Relaxed structures: In0.4375Ga0.5625As/InAs0.25P0.75 on In0.375Al0.625As(001)

Each layer is strained to the substrate's lattice, and an alloy is one quasirandom cell.

Bulk InAs0.25P0.75, strained in its (001) plane (4 As, 16 In and 12 P atoms), relaxed in r2SCAN+rVV10:
32
Lattice="8.235 0 0 0 8.235 0 0 0 12.1132" pbc="T T T"
In 4.159 8.186 0.745
In 4.119 4.167 0.785
In 8.233 4.161 0.793
In 8.192 8.192 0.754
P 2.065 4.142 2.282
P 6.17 4.139 2.284
As 2.064 8.215 2.283
P 6.17 8.213 2.286
In 2.101 2.102 3.789
In 6.135 2.06 3.751
In 2.06 6.137 3.846
In 6.174 6.174 3.807
P 4.128 2.065 5.314
As 8.226 2.064 5.311
P 4.127 6.17 5.312
P 8.225 6.17 5.31
In 4.124 4.125 6.811
In 8.23 4.164 6.849
In 0 8.187 6.84
In 4.118 8.227 6.802
P 2.069 4.142 8.316
P 6.167 4.142 8.316
P 2.069 8.209 8.315
P 6.167 8.209 8.315
In 2.059 2.058 9.766
In 6.176 2.063 9.757
In 6.17 6.17 9.844
In 2.065 6.176 9.852
As 4.123 2.069 11.347
As 8.229 2.069 11.347
P 4.123 6.166 11.342
P 8.229 6.166 11.342

A superlattice of the two layers (30 As, 14 Ga, 34 In and 18 P atoms), relaxed in r2SCAN:
96
Lattice="8.235 0 0 0 8.235 0 0 0 35.7415" pbc="T T T"
Ga 4.147 4.132 0.749
In 8.201 4.167 0.804
Ga 4.136 8.222 0.775
In 8.214 8.185 0.792
As 2.175 4.205 2.194
As 2.157 8.151 2.23
As 6.076 0.004 2.306
As 6.053 4.119 2.291
In 2.106 2.078 3.704
Ga 6.116 2.075 3.684
Ga 2.124 6.161 3.657
Ga 6.116 6.167 3.668
As 0 6.097 4.968
As 8.119 2.154 5.094
As 4.121 6.177 5.119
As 4.226 2.055 5.232
Ga 4.147 4.152 6.535
Ga 8.19 4.166 6.504
Ga 4.158 8.198 6.546
In 8.199 8.203 6.535
As 2.059 4.122 7.841
As 2.169 0.004 7.939
As 6.159 4.226 7.962
As 6.069 8.134 8.059
In 2.132 2.09 9.49
In 6.119 2.087 9.498
In 2.12 6.153 9.486
Ga 6.119 6.156 9.49
As 8.132 6.174 10.855
As 0.011 2.059 10.975
As 4.226 6.153 11.074
As 4.125 2.074 11.198
Ga 4.156 4.152 12.54
In 8.202 4.156 12.49
Ga 4.161 8.193 12.513
In 8.198 8.194 12.489
As 2.145 4.228 13.936
As 2.152 8.12 13.922
As 6.096 4.117 14.042
As 6.089 8.232 14.046
In 2.09 2.053 15.392
Ga 6.131 2.065 15.427
Ga 2.096 6.177 15.41
Ga 6.148 6.167 15.419
As 8.136 2.066 16.831
As 0.002 6.165 16.757
As 4.123 6.164 16.817
As 4.205 2.067 16.913
In 8.218 4.135 18.43
In 4.174 8.201 18.433
In 8.174 8.214 18.39
In 4.132 4.148 18.472
P 2.051 4.126 19.93
As 2.048 8.227 19.927
P 6.183 4.141 19.964
P 6.183 8.207 19.968
In 6.141 2.058 21.426
In 2.094 2.098 21.459
In 2.052 6.138 21.488
In 6.181 6.172 21.489
P 4.125 2.063 22.983
As 8.227 2.061 22.989
P 0 6.168 22.98
P 4.116 6.169 22.971
In 4.12 4.126 24.481
In 8.232 4.163 24.521
In 0.002 8.184 24.514
In 4.115 8.223 24.474
P 2.066 4.142 25.99
P 6.169 4.143 25.987
P 2.065 8.206 25.992
P 6.169 8.206 25.989
In 2.05 2.057 27.439
In 6.183 2.063 27.432
In 2.055 6.173 27.531
In 6.178 6.168 27.524
As 4.12 2.069 29.006
As 8.231 2.07 29.039
P 4.122 6.163 29.005
P 8.23 6.163 29.042
In 4.152 8.187 30.513
In 0.003 4.156 30.616
In 4.114 4.164 30.557
In 8.196 8.195 30.57
P 2.092 4.144 32.091
P 6.144 4.131 32.075
As 2.088 8.215 32.086
P 6.143 8.221 32.07
In 2.152 2.1 33.597
In 6.089 2.057 33.551
In 6.131 6.178 33.579
In 2.109 6.142 33.661
As 8.225 2.064 35.03
P 8.208 6.17 35.019
P 4.134 2.06 35.214
P 4.154 6.179 35.201
